Relaxed structures from a DFT study of interstitial Ni at the C core of the basal 90° Shockley partial in SiC (P63mc)

They can include metastable forms and reference structures, such as a clean host or a free molecule. Learned potentials proposed many of the starting structures, and made any amorphous part.

The defect in the dipole's cell (C448NiSi448), relaxed in r2SCAN:
897
Lattice="19.5527 -20.1928 -1.5565 17.7566 20.1928 1.5522 0 0 12.3107" pbc="T T T"
Si 8.92 -2.363 -0.152
C 8.884 -5.491 -0.062
C 17.573 -17.965 -0.013
Si 19.364 -17.342 -0.008
C 19.452 -15.449 -0.009
Si 15.938 -14.793 -0.011
Si 21.24 -14.824 -0.009
C 15.97 -12.903 -0.011
C 21.283 -12.922 -0.011
Si 14.206 -12.271 -0.012
Si 19.512 -12.288 -0.011
Si 24.851 -12.311 -0.016
C 14.204 -10.398 -0.014
C 19.521 -10.396 -0.012
C 24.865 -10.399 -0.013
Si 12.429 -9.784 -0.015
Si 17.743 -9.765 -0.012
Si 23.084 -9.757 -0.012
Si 28.433 -9.762 -0.014
C 12.412 -7.91 -0.021
C 17.723 -7.873 -0.012
C 23.077 -7.846 -0.01
C 28.441 -7.833 -0.008
Si 8.882 -7.343 -0.035
Si 14.174 -7.281 -0.013
Si 19.493 -7.242 -0.011
Si 24.859 -7.2 -0.008
Si 30.233 -7.207 -0.016
C 14.136 -5.406 -0.01
C 19.442 -5.352 -0.01
C 24.832 -5.287 -0.004
C 30.258 -5.29 -0.02
Si 10.636 -4.858 -0.027
Si 5.398 -4.817 -0.015
Si 15.882 -4.749 -0.01
Si 21.207 -4.708 -0.011
Si 32.078 -4.69 -0.011
Si 26.62 -4.619 0.031
C 10.63 -3.009 -0.031
C 5.47 -2.933 -0.007
C 15.79 -2.859 -0.004
C 21.096 -2.812 -0.013
C 32.158 -2.784 -0.016
Si 14.006 -2.256 -0.005
Si 3.77 -2.242 0.018
Si 19.279 -2.199 -0.008
Si 24.648 -2.116 0.011
Si 30.372 -2.107 -0.029
C 13.855 -0.364 0.039
C 19.077 -0.313 -0.005
C 35.998 -0.304 -0.004
C 26.566 -2.685 0.091
C 4.016 -0.35 0.082
Si 5.891 0.233 0.134
Si 12.058 0.214 0.068
Si 27.173 0.539 0.369
Si 9.328 0.227 1.282
C 8.054 -3.04 1.389
Si 25.085 0.536 1.402
C 20.222 -17.98 1.535
Si 22.03 -17.362 1.54
C 22.115 -15.466 1.532
C 16.804 -15.431 1.527
Si 23.916 -14.852 1.526
Si 18.582 -14.807 1.528
C 13.326 -12.879 1.527
C 18.622 -12.911 1.527
C 23.952 -12.94 1.525
Si 16.856 -12.28 1.526
Si 22.177 -12.296 1.527
C 11.549 -10.405 1.525
C 16.86 -10.397 1.526
C 22.191 -10.395 1.527
C 27.54 -10.409 1.525
Si 9.773 -9.802 1.523
Si 15.085 -9.774 1.526
Si 20.409 -9.762 1.528
Si 25.76 -9.756 1.526
C 9.764 -7.936 1.51
C 15.065 -7.892 1.524
C 20.394 -7.863 1.528
C 25.763 -7.834 1.53
Si 11.527 -7.313 1.521
Si 16.827 -7.256 1.527
Si 22.169 -7.227 1.529
Si 27.549 -7.189 1.535
C 6.248 -5.461 1.52
C 11.503 -5.448 1.52
C 16.778 -5.371 1.529
C 22.123 -5.332 1.53
C 27.557 -5.269 1.547
Si 8.021 -4.88 1.467
Si 13.24 -4.779 1.522
Si 18.533 -4.727 1.529
Si 23.896 -4.677 1.533
Si 29.383 -4.657 1.533
C 2.873 -2.875 1.547
C 13.162 -2.888 1.529
C 18.425 -2.834 1.531
C 23.783 -2.783 1.534
C 29.453 -2.76 1.533
Si 6.359 -2.364 1.54
Si 11.382 -2.295 1.513
Si 16.624 -2.217 1.538
Si 21.948 -2.176 1.531
Si 33.11 -2.173 1.527
C 21.707 -0.293 1.528
C 33.352 -0.28 1.501
Si 19.911 0.328 1.538
Si 35.151 0.337 1.525
Si 29.923 0.396 1.524
C 8.965 2.116 1.452
C 19.736 2.221 1.539
C 24.915 2.388 1.55
Si 10.759 2.762 1.531
Si 16.172 2.824 1.546
Si 21.478 2.866 1.538
Si 31.856 2.896 1.544
C 5.245 4.695 1.541
C 10.693 4.665 1.535
C 16.078 4.715 1.542
C 21.403 4.751 1.544
C 31.92 4.782 1.543
Si 7.052 5.309 1.519
Si 12.476 5.319 1.541
Si 17.847 5.357 1.542
Si 28.428 5.462 1.548
C 7.076 7.23 1.532
C 12.447 7.229 1.541
C 17.803 7.252 1.543
C 23.122 7.284 1.547
C 28.427 7.326 1.542
Si 10.656 7.856 1.541
Si 16.017 7.871 1.544
Si 21.345 7.888 1.544
Si 26.653 7.92 1.547
C 10.658 9.772 1.543
C 16.008 9.765 1.545
C 21.329 9.765 1.542
C 26.645 9.781 1.538
Si 14.23 10.403 1.545
Si 19.558 10.396 1.544
Si 24.868 10.387 1.54
C 14.249 12.308 1.548
C 19.568 12.285 1.545
C 24.865 12.255 1.535
Si 16.037 12.929 1.547
Si 21.343 12.897 1.543
C 16.09 14.823 1.55
C 21.38 14.777 1.545
Si 27.662 -2.093 1.607
C 11.139 -0.407 1.565
C 1.324 -0.319 1.556
C 16.426 -0.33 1.56
Si 3.128 0.3 1.577
Si 14.613 0.286 1.587
C 3.341 2.192 1.557
C 14.405 2.18 1.555
C 30.082 2.29 1.558
Si 5.171 2.792 1.554
Si 26.666 2.994 1.601
C 26.668 4.849 1.573
Si 23.152 5.406 1.55
Si 17.884 15.448 1.551
C 17.993 17.344 1.558
Si 16.246 17.993 1.553
C 28.155 -0.239 1.737
C 6.72 -0.531 1.781
C 8.252 -0.531 2.552
Si 8.795 -2.358 2.924
Si 8.882 -7.339 3.048
C 8.875 -5.481 3.026
Si 10.614 -4.825 3.046
C 10.568 -2.931 3.05
Si 24.69 -2.12 3.043
C 24.421 -0.237 2.998
C 30.815 -0.249 3.014
Si 22.568 0.36 3.045
Si 7.938 2.727 2.994
C 7.952 4.647 3.039
C 17.567 -17.963 3.066
Si 19.358 -17.34 3.07
C 19.448 -15.447 3.068
Si 15.948 -14.78 3.067
Si 21.237 -14.821 3.068
C 15.976 -12.895 3.067
C 21.281 -12.92 3.066
Si 14.208 -12.274 3.067
Si 19.51 -12.287 3.067
Si 24.854 -12.312 3.061
C 14.206 -10.401 3.065
C 19.52 -10.396 3.067
C 24.867 -10.4 3.065
Si 12.432 -9.789 3.062
Si 17.742 -9.766 3.066
Si 23.085 -9.758 3.066
Si 28.433 -9.761 3.067
C 12.417 -7.919 3.055
C 17.722 -7.874 3.066
C 23.078 -7.847 3.067
C 28.441 -7.832 3.075
Si 14.173 -7.279 3.059
Si 19.492 -7.242 3.067
Si 24.86 -7.201 3.068
Si 30.233 -7.207 3.076
C 14.133 -5.401 3.058
C 19.44 -5.353 3.068
C 24.835 -5.291 3.068
C 30.26 -5.29 3.084
Si 5.401 -4.822 3.069
Si 15.876 -4.745 3.065
Si 21.205 -4.709 3.068
Si 32.084 -4.697 3.075
Si 26.623 -4.622 3.075
C 5.48 -2.945 3.083
C 15.774 -2.851 3.07
C 21.09 -2.817 3.068
C 32.177 -2.803 3.079
C 26.575 -2.689 3.078
Si 3.771 -2.251 3.085
Si 13.98 -2.246 3.074
Si 19.275 -2.2 3.07
Si 30.409 -2.111 3.07
C 3.954 -0.352 3.116
C 13.71 -0.363 3.127
C 19.068 -0.315 3.07
C 35.987 -0.302 3.076
Si 0.487 0.321 3.095
Si 17.273 0.312 3.083
Si 32.557 0.362 3.052
C 6.061 2.13 3.077
C 11.669 2.122 3.093
C 17.086 2.206 3.08
C 22.363 2.247 3.079
C 32.706 2.256 3.076
C 27.528 2.379 3.147
Si 13.463 2.782 3.089
Si 18.838 2.845 3.077
Si 24.077 2.931 3.1
Si 34.48 2.872 3.076
Si 29.277 3.001 3.092
C 13.383 4.682 3.08
C 18.749 4.732 3.08
C 24.036 4.803 3.1
C 29.301 4.854 3.082
Si 9.759 5.281 3.071
Si 15.164 5.336 3.082
Si 20.508 5.375 3.081
Si 25.787 5.448 3.106
Si 31.07 5.439 3.081
C 9.759 7.209 3.078
C 15.125 7.239 3.082
C 20.467 7.263 3.082
C 25.772 7.314 3.09
Si 7.977 7.863 3.074
Si 13.336 7.861 3.083
Si 18.687 7.879 3.082
Si 23.997 7.906 3.085
Si 29.311 7.923 3.081
C 13.332 9.767 3.084
C 18.672 9.765 3.082
C 23.984 9.772 3.079
Si 11.553 10.419 3.083
Si 16.899 10.399 3.083
Si 22.211 10.39 3.081
C 11.567 12.342 3.086
C 16.916 12.297 3.085
C 22.213 12.269 3.081
Si 18.696 12.917 3.085
Si 23.987 12.867 3.075
Si 13.364 12.951 3.085
C 18.746 14.806 3.088
C 13.407 14.85 3.086
Si 20.53 15.425 3.087
Si 15.216 15.466 3.088
C 15.319 17.365 3.089
Si 18.897 17.977 3.098
Si 5.749 0.237 3.161
Si 11.822 0.22 3.167
Si 27.876 0.566 3.442
Si 8.313 0.209 4.337
C 8.047 -3.009 4.511
Si 29.967 0.542 4.472
C 8.789 2.079 4.523
C 20.219 -17.978 4.606
Si 22.025 -17.358 4.61
C 22.114 -15.463 4.605
C 16.802 -15.433 4.606
Si 18.581 -14.809 4.608
Si 23.914 -14.849 4.6
C 13.323 -12.887 4.606
C 18.622 -12.912 4.606
C 23.952 -12.938 4.6
Si 16.856 -12.279 4.606
Si 22.177 -12.296 4.604
C 11.551 -10.406 4.602
C 16.86 -10.396 4.605
C 22.191 -10.395 4.605
C 27.539 -10.412 4.602
Si 9.774 -9.806 4.599
Si 15.084 -9.772 4.603
Si 20.41 -9.761 4.605
Si 25.76 -9.755 4.605
C 9.766 -7.943 4.585
C 15.063 -7.888 4.601
C 20.396 -7.861 4.605
C 25.761 -7.832 4.608
Si 11.528 -7.318 4.587
Si 16.826 -7.255 4.603
Si 22.172 -7.224 4.606
Si 27.544 -7.18 4.614
C 6.252 -5.465 4.6
C 11.506 -5.454 4.578
C 16.775 -5.37 4.604
C 22.13 -5.327 4.606
C 27.535 -5.246 4.625
Si 8.015 -4.869 4.562
Si 13.248 -4.794 4.598
Si 18.531 -4.727 4.606
Si 23.908 -4.67 4.605
Si 29.338 -4.606 4.609
C 2.874 -2.869 4.623
C 13.181 -2.913 4.605
C 18.42 -2.834 4.607
C 23.818 -2.767 4.597
C 29.336 -2.631 4.605
Si 11.409 -2.362 4.619
Si 6.362 -2.303 4.618
Si 16.62 -2.217 4.608
Si 21.961 -2.174 4.599
Si 33.12 -2.174 4.609
C 1.341 -0.318 4.641
C 16.424 -0.329 4.614
C 21.712 -0.293 4.575
C 33.351 -0.282 4.606
Si 14.61 0.287 4.625
Si 19.916 0.328 4.595
Si 35.146 0.338 4.616
Si 25.126 0.387 4.599
C 3.357 2.188 4.638
C 14.41 2.181 4.619
C 19.733 2.221 4.613
C 24.963 2.286 4.631
C 30.14 2.393 4.621
Si 10.684 2.681 4.605
Si 5.194 2.781 4.634
Si 16.174 2.825 4.617
Si 21.473 2.867 4.615
Si 31.89 2.939 4.617
C 10.656 4.618 4.614
C 5.252 4.687 4.621
C 16.079 4.715 4.618
C 21.4 4.752 4.62
C 26.666 4.836 4.648
C 31.94 4.811 4.619
Si 7.06 5.295 4.598
Si 12.456 5.295 4.617
Si 17.848 5.358 4.619
Si 23.146 5.419 4.626
Si 28.428 5.451 4.631
C 7.079 7.222 4.61
C 12.437 7.215 4.619
C 17.803 7.252 4.62
C 23.118 7.292 4.624
C 28.428 7.319 4.623
Si 10.653 7.854 4.617
Si 16.017 7.871 4.62
Si 21.343 7.891 4.621
Si 26.653 7.918 4.626
C 10.658 9.772 4.62
C 16.007 9.765 4.621
C 21.328 9.767 4.62
C 26.645 9.778 4.615
Si 14.23 10.404 4.622
Si 19.557 10.396 4.621
Si 24.869 10.386 4.617
C 14.248 12.311 4.624
C 19.568 12.285 4.623
C 24.866 12.255 4.613
Si 16.037 12.93 4.624
Si 21.343 12.896 4.621
C 16.089 14.823 4.626
C 21.38 14.776 4.624
Si 17.883 15.449 4.627
C 17.99 17.347 4.634
Si 16.242 17.994 4.631
Si 27.383 -2.065 4.673
C 6.564 -0.406 4.71
Si 3.159 0.296 4.668
Si 26.672 2.975 4.675
C 11.018 -0.532 4.822
C 26.899 -0.233 4.799
C 9.474 -0.554 5.542
Si 8.968 -2.387 5.981
C 17.573 -17.965 6.142
Si 19.363 -17.342 6.147
C 19.452 -15.449 6.146
Si 15.938 -14.793 6.145
Si 21.24 -14.824 6.146
C 15.97 -12.903 6.144
C 21.282 -12.922 6.144
Si 14.206 -12.272 6.143
Si 19.511 -12.288 6.144
Si 24.852 -12.312 6.139
C 14.205 -10.399 6.141
C 19.521 -10.396 6.143
C 24.866 -10.4 6.143
Si 12.43 -9.786 6.14
Si 17.743 -9.765 6.143
Si 23.084 -9.757 6.144
Si 28.433 -9.762 6.142
C 12.412 -7.912 6.135
C 17.723 -7.873 6.141
C 23.078 -7.847 6.145
C 28.442 -7.833 6.148
Si 8.882 -7.352 6.122
Si 14.172 -7.28 6.14
Si 19.493 -7.242 6.143
Si 24.859 -7.2 6.147
Si 30.233 -7.207 6.139
C 8.887 -5.503 6.096
C 14.132 -5.403 6.141
C 19.442 -5.352 6.143
C 30.258 -5.29 6.135
Si 10.643 -4.886 6.134
Si 5.398 -4.818 6.135
Si 15.879 -4.748 6.143
Si 21.207 -4.708 6.143
Si 32.077 -4.69 6.144
C 10.65 -3.055 6.142
C 5.47 -2.936 6.137
C 15.783 -2.857 6.148
C 21.098 -2.812 6.14
C 32.158 -2.784 6.139
Si 13.996 -2.254 6.148
Si 19.281 -2.199 6.142
Si 30.371 -2.107 6.127
C 19.084 -0.312 6.14
C 24.243 -0.262 6.102
C 35.993 -0.304 6.147
C 30.637 -0.215 6.079
Si 17.278 0.312 6.146
Si 22.502 0.351 6.126
Si 32.49 0.372 6.125
C 11.698 2.121 6.141
C 22.354 2.246 6.15
Si 7.948 2.718 6.106
Si 13.476 2.795 6.149
C 7.956 4.642 6.136
Si 9.759 5.281 6.148
C 24.832 -5.288 6.151
Si 26.62 -4.619 6.186
C 26.567 -2.685 6.246
Si 3.771 -2.243 6.166
Si 24.649 -2.117 6.166
C 13.804 -0.364 6.165
C 4.023 -0.348 6.227
Si 12 0.226 6.2
Si 0.477 0.323 6.163
C 6.088 2.138 6.191
C 17.084 2.205 6.155
C 32.694 2.258 6.155
C 27.517 2.356 6.226
Si 18.839 2.843 6.154
Si 24.072 2.935 6.153
Si 29.269 2.95 6.175
Si 34.476 2.869 6.158
C 13.388 4.689 6.155
C 18.749 4.73 6.157
C 24.033 4.804 6.158
C 29.294 4.822 6.168
Si 15.167 5.339 6.155
Si 20.508 5.374 6.159
Si 25.786 5.445 6.18
Si 31.064 5.428 6.159
C 9.759 7.209 6.155
C 15.127 7.24 6.158
C 20.467 7.263 6.16
C 25.772 7.312 6.167
Si 7.977 7.861 6.151
Si 13.337 7.859 6.156
Si 18.687 7.879 6.159
Si 23.996 7.905 6.163
Si 29.312 7.924 6.159
C 13.334 9.764 6.159
C 18.672 9.765 6.16
C 23.984 9.771 6.157
Si 11.555 10.414 6.16
Si 16.899 10.399 6.16
Si 22.211 10.39 6.159
C 11.573 12.331 6.164
C 16.915 12.297 6.162
C 22.214 12.268 6.159
Si 13.366 12.948 6.165
Si 18.696 12.917 6.162
Si 23.989 12.864 6.154
C 13.413 14.847 6.168
C 18.745 14.807 6.165
Si 20.53 15.427 6.164
Si 15.218 15.465 6.166
C 15.325 17.363 6.169
Si 18.898 17.978 6.175
Si 5.896 0.239 6.285
Si 27.174 0.539 6.525
Si 9.408 0.201 7.396
C 8.057 -3.027 7.524
Si 8.023 -4.876 7.615
Si 25.085 0.536 7.558
C 8.974 2.092 7.586
C 20.222 -17.982 7.69
Si 22.03 -17.365 7.693
C 22.116 -15.468 7.687
C 16.804 -15.431 7.683
Si 23.916 -14.854 7.682
Si 18.582 -14.808 7.684
C 13.326 -12.879 7.683
C 18.623 -12.912 7.683
C 23.952 -12.941 7.68
Si 16.856 -12.28 7.682
Si 22.177 -12.297 7.683
C 11.55 -10.406 7.681
C 16.861 -10.397 7.681
C 22.191 -10.396 7.683
C 27.54 -10.41 7.68
Si 9.773 -9.803 7.679
Si 15.085 -9.775 7.68
Si 20.409 -9.763 7.683
Si 25.76 -9.756 7.682
C 9.764 -7.939 7.668
C 15.066 -7.893 7.677
C 20.394 -7.863 7.683
C 25.763 -7.834 7.685
Si 11.53 -7.321 7.681
Si 16.828 -7.257 7.68
Si 22.169 -7.227 7.684
Si 27.549 -7.189 7.69
C 6.25 -5.459 7.671
C 11.509 -5.46 7.683
C 16.78 -5.373 7.68
C 22.123 -5.332 7.684
C 27.557 -5.27 7.702
Si 13.246 -4.787 7.681
Si 18.535 -4.728 7.682
Si 23.896 -4.677 7.688
Si 29.383 -4.657 7.688
C 2.866 -2.878 7.693
C 13.177 -2.896 7.69
C 18.43 -2.835 7.681
C 23.783 -2.783 7.689
C 29.453 -2.76 7.689
Si 6.349 -2.369 7.678
Si 11.402 -2.315 7.674
Si 16.634 -2.219 7.683
Si 21.948 -2.176 7.685
Si 33.11 -2.173 7.683
C 11.188 -0.425 7.726
C 1.31 -0.319 7.7
C 16.449 -0.331 7.685
C 21.707 -0.293 7.682
C 33.351 -0.281 7.656
Si 3.107 0.302 7.711
Si 14.652 0.287 7.69
Si 19.911 0.328 7.689
Si 35.15 0.336 7.679
Si 29.924 0.396 7.68
C 3.336 2.193 7.704
C 14.404 2.181 7.695
C 19.735 2.22 7.693
C 30.082 2.29 7.714
C 24.915 2.388 7.706
Si 5.165 2.798 7.699
Si 10.759 2.756 7.669
Si 16.173 2.827 7.694
Si 21.478 2.866 7.693
Si 31.856 2.896 7.699
C 5.243 4.698 7.694
C 10.692 4.659 7.69
C 16.078 4.716 7.695
C 21.403 4.75 7.699
C 26.668 4.849 7.728
C 31.92 4.782 7.698
Si 7.053 5.303 7.672
Si 12.475 5.317 7.694
Si 17.848 5.358 7.696
Si 23.152 5.405 7.705
Si 28.428 5.461 7.703
C 7.077 7.227 7.687
C 12.446 7.227 7.697
C 17.803 7.252 7.698
C 23.122 7.284 7.702
C 28.428 7.326 7.697
Si 10.656 7.854 7.694
Si 16.017 7.871 7.697
Si 21.345 7.888 7.699
Si 26.653 7.919 7.703
C 10.658 9.771 7.698
C 16.007 9.765 7.699
C 21.329 9.765 7.698
C 26.645 9.779 7.694
Si 14.23 10.403 7.699
Si 19.558 10.395 7.699
Si 24.868 10.384 7.696
C 14.249 12.308 7.702
C 19.568 12.285 7.7
C 24.865 12.25 7.691
Si 16.037 12.929 7.702
Si 21.343 12.896 7.698
C 16.088 14.822 7.705
C 21.38 14.776 7.699
Si 17.883 15.447 7.705
C 17.989 17.343 7.709
Si 16.244 17.994 7.707
Si 27.662 -2.093 7.762
Si 26.666 2.994 7.756
C 6.693 -0.535 7.898
C 28.155 -0.239 7.893
C 8.201 -0.525 8.624
Si 8.789 -2.353 9.07
Si 7.931 2.7 9.133
C 17.569 -17.964 9.222
Si 19.36 -17.342 9.226
C 19.449 -15.448 9.224
Si 15.948 -14.78 9.223
Si 21.238 -14.824 9.224
C 15.977 -12.895 9.222
C 21.281 -12.922 9.222
Si 14.209 -12.274 9.223
Si 19.51 -12.288 9.222
Si 24.854 -12.314 9.217
C 14.207 -10.401 9.221
C 19.521 -10.396 9.222
C 24.867 -10.401 9.221
Si 12.432 -9.79 9.219
Si 17.743 -9.767 9.221
Si 23.085 -9.758 9.222
Si 28.432 -9.761 9.222
C 12.419 -7.92 9.215
C 17.722 -7.874 9.22
C 23.078 -7.847 9.223
C 28.441 -7.832 9.23
Si 8.88 -7.335 9.203
Si 14.177 -7.284 9.214
Si 19.492 -7.243 9.222
Si 24.86 -7.201 9.224
Si 30.233 -7.207 9.232
C 8.873 -5.474 9.179
C 14.142 -5.41 9.212
C 19.441 -5.354 9.223
C 24.834 -5.291 9.224
C 30.26 -5.29 9.24
Si 5.395 -4.826 9.218
Si 10.613 -4.825 9.201
Si 15.886 -4.751 9.219
Si 21.205 -4.71 9.223
Si 32.084 -4.698 9.23
Si 26.623 -4.622 9.231
C 5.465 -2.954 9.22
C 10.564 -2.931 9.201
C 15.799 -2.859 9.222
C 21.091 -2.817 9.223
C 32.178 -2.803 9.235
C 26.575 -2.689 9.234
Si 3.755 -2.255 9.23
Si 14.018 -2.257 9.224
Si 19.277 -2.201 9.224
Si 24.688 -2.12 9.198
Si 30.41 -2.111 9.226
C 3.902 -0.356 9.246
C 13.85 -0.364 9.227
C 19.068 -0.316 9.222
C 35.986 -0.303 9.231
C 24.419 -0.237 9.154
C 30.816 -0.249 9.17
Si 12.035 0.2 9.229
Si 0.485 0.319 9.249
Si 17.275 0.31 9.23
Si 22.565 0.36 9.202
Si 32.558 0.362 9.208
C 6.043 2.124 9.218
C 11.687 2.121 9.235
C 17.084 2.204 9.232
C 22.361 2.247 9.234
C 32.707 2.256 9.232
Si 13.488 2.79 9.243
Si 18.838 2.844 9.23
Si 34.481 2.872 9.232
Si 29.277 3.001 9.248
C 7.952 4.631 9.191
C 13.389 4.686 9.236
C 18.749 4.731 9.234
C 29.301 4.854 9.238
Si 9.754 5.284 9.215
Si 15.171 5.339 9.236
Si 20.508 5.375 9.236
Si 31.07 5.439 9.237
C 9.757 7.209 9.231
C 15.127 7.241 9.237
C 20.467 7.263 9.237
C 25.772 7.314 9.246
Si 7.976 7.862 9.229
Si 13.338 7.864 9.236
Si 18.687 7.879 9.236
Si 23.996 7.905 9.241
Si 29.311 7.923 9.237
C 13.333 9.768 9.238
C 18.672 9.765 9.237
C 23.984 9.771 9.236
Si 11.553 10.419 9.238
Si 16.899 10.399 9.238
Si 22.211 10.39 9.236
C 11.567 12.342 9.241
C 16.915 12.296 9.24
C 22.214 12.269 9.236
Si 18.695 12.916 9.24
Si 23.988 12.867 9.229
Si 13.364 12.951 9.24
C 18.743 14.804 9.242
C 13.407 14.85 9.241
Si 20.527 15.422 9.239
Si 15.216 15.466 9.243
C 15.319 17.364 9.244
Si 18.892 17.977 9.248
Si 5.673 0.235 9.262
C 27.528 2.379 9.303
Si 24.076 2.931 9.255
C 24.035 4.802 9.255
Si 25.786 5.447 9.262
Si 27.876 0.566 9.597
Si 8.109 0.151 10.455
Si 29.968 0.542 10.628
C 9.766 -7.938 10.74
Si 11.528 -7.311 10.745
C 11.509 -5.444 10.736
Si 8.011 -4.856 10.714
C 8.03 -2.99 10.66
C 21.706 -0.294 10.732
C 8.743 2.085 10.688
C 20.222 -17.98 10.764
Si 22.029 -17.362 10.769
C 22.116 -15.466 10.761
C 16.802 -15.433 10.762
Si 23.916 -14.853 10.757
Si 18.581 -14.809 10.763
C 13.323 -12.886 10.762
C 18.622 -12.913 10.762
C 23.953 -12.941 10.756
Si 16.856 -12.28 10.762
Si 22.178 -12.297 10.759
C 11.55 -10.405 10.758
C 16.86 -10.396 10.761
C 22.192 -10.396 10.76
C 27.539 -10.411 10.757
Si 9.774 -9.802 10.754
Si 15.085 -9.772 10.759
Si 20.41 -9.762 10.76
Si 25.76 -9.755 10.76
C 15.065 -7.889 10.758
C 20.395 -7.861 10.761
C 25.761 -7.832 10.763
Si 16.827 -7.257 10.759
Si 22.172 -7.224 10.761
Si 27.544 -7.18 10.769
C 6.249 -5.459 10.754
C 16.779 -5.373 10.761
C 22.13 -5.327 10.762
C 27.535 -5.246 10.781
Si 13.263 -4.802 10.752
Si 18.534 -4.728 10.762
Si 23.907 -4.67 10.761
Si 29.338 -4.606 10.765
C 2.875 -2.869 10.779
C 13.214 -2.935 10.754
C 18.427 -2.836 10.764
C 23.816 -2.767 10.753
C 29.336 -2.631 10.761
Si 11.446 -2.374 10.752
Si 6.324 -2.318 10.758
Si 16.631 -2.22 10.767
Si 21.959 -2.174 10.756
Si 33.121 -2.174 10.765
Si 27.382 -2.065 10.828
C 11.495 -0.568 10.814
C 6.407 -0.427 10.806
C 1.337 -0.32 10.798
C 16.444 -0.333 10.774
C 33.353 -0.282 10.763
Si 3.152 0.292 10.824
Si 14.645 0.284 10.786
Si 19.908 0.327 10.753
Si 35.149 0.337 10.774
Si 25.125 0.387 10.754
C 3.356 2.183 10.792
C 14.418 2.18 10.777
C 19.73 2.22 10.769
C 24.962 2.285 10.787
C 30.14 2.393 10.776
Si 5.191 2.774 10.788
Si 10.757 2.776 10.773
Si 16.181 2.825 10.773
Si 21.471 2.866 10.77
Si 31.89 2.939 10.773
Si 26.672 2.975 10.83
C 5.253 4.682 10.776
C 10.666 4.657 10.768
C 16.083 4.715 10.774
C 21.4 4.751 10.775
C 26.665 4.836 10.804
C 31.94 4.811 10.774
Si 7.061 5.289 10.751
Si 12.475 5.314 10.774
Si 17.85 5.358 10.774
Si 23.146 5.418 10.782
Si 28.428 5.451 10.786
C 7.08 7.219 10.764
C 12.442 7.224 10.774
C 17.804 7.252 10.775
C 23.118 7.292 10.779
C 28.427 7.319 10.778
Si 10.653 7.856 10.772
Si 16.019 7.873 10.775
Si 21.342 7.891 10.777
Si 26.653 7.918 10.782
C 10.658 9.772 10.775
C 16.008 9.766 10.776
C 21.327 9.767 10.776
C 26.644 9.778 10.772
Si 14.23 10.405 10.777
Si 19.556 10.396 10.777
Si 24.869 10.387 10.773
C 14.249 12.311 10.779
C 19.566 12.284 10.778
C 24.865 12.257 10.768
Si 16.037 12.93 10.779
Si 21.341 12.895 10.776
C 16.089 14.824 10.781
C 21.376 14.773 10.777
Si 17.883 15.449 10.782
C 17.991 17.347 10.788
Si 16.242 17.994 10.786
Ni 10.145 0.61 10.852
C 26.898 -0.233 10.954
C 8.993 -0.511 11.943
C 30.637 -0.215 12.234
C 24.241 -0.262 12.258
Si 0.484 0.321 12.326
Si 17.268 0.31 12.32
Si 22.5 0.35 12.282
Si 32.49 0.372 12.28
C 11.726 2.144 12.318
C 17.082 2.204 12.316
C 22.353 2.246 12.305
C 32.695 2.258 12.311
Si 7.937 2.721 12.28
Si 13.499 2.802 12.316
Si 18.838 2.841 12.312
Si 24.071 2.935 12.308
Si 29.269 2.95 12.33
Si 34.477 2.869 12.314
C 7.955 4.646 12.293
C 13.396 4.695 12.312
C 18.749 4.73 12.314
C 24.032 4.804 12.313
C 29.294 4.823 12.324
Si 9.755 5.291 12.314
Si 15.173 5.343 12.312
Si 20.508 5.374 12.315
Si 25.786 5.445 12.336
Si 31.064 5.428 12.315
C 9.759 7.214 12.311
C 15.13 7.243 12.313
C 20.467 7.262 12.316
C 25.772 7.313 12.322
Si 7.976 7.863 12.306
Si 13.34 7.864 12.314
Si 18.687 7.879 12.315
Si 23.996 7.905 12.318
Si 29.311 7.925 12.314
C 13.335 9.767 12.315
C 18.672 9.765 12.316
C 23.984 9.772 12.313
Si 11.555 10.414 12.315
Si 16.898 10.399 12.316
Si 22.211 10.391 12.314
C 11.573 12.331 12.319
C 16.915 12.297 12.318
C 22.214 12.27 12.314
Si 13.367 12.948 12.32
Si 18.696 12.917 12.317
Si 23.988 12.868 12.309
C 13.413 14.847 12.323
C 18.745 14.807 12.32
Si 20.53 15.427 12.32
Si 15.219 15.465 12.322
C 15.326 17.363 12.326
Si 18.898 17.977 12.332
C 6.083 2.132 12.35
C 27.517 2.356 12.381
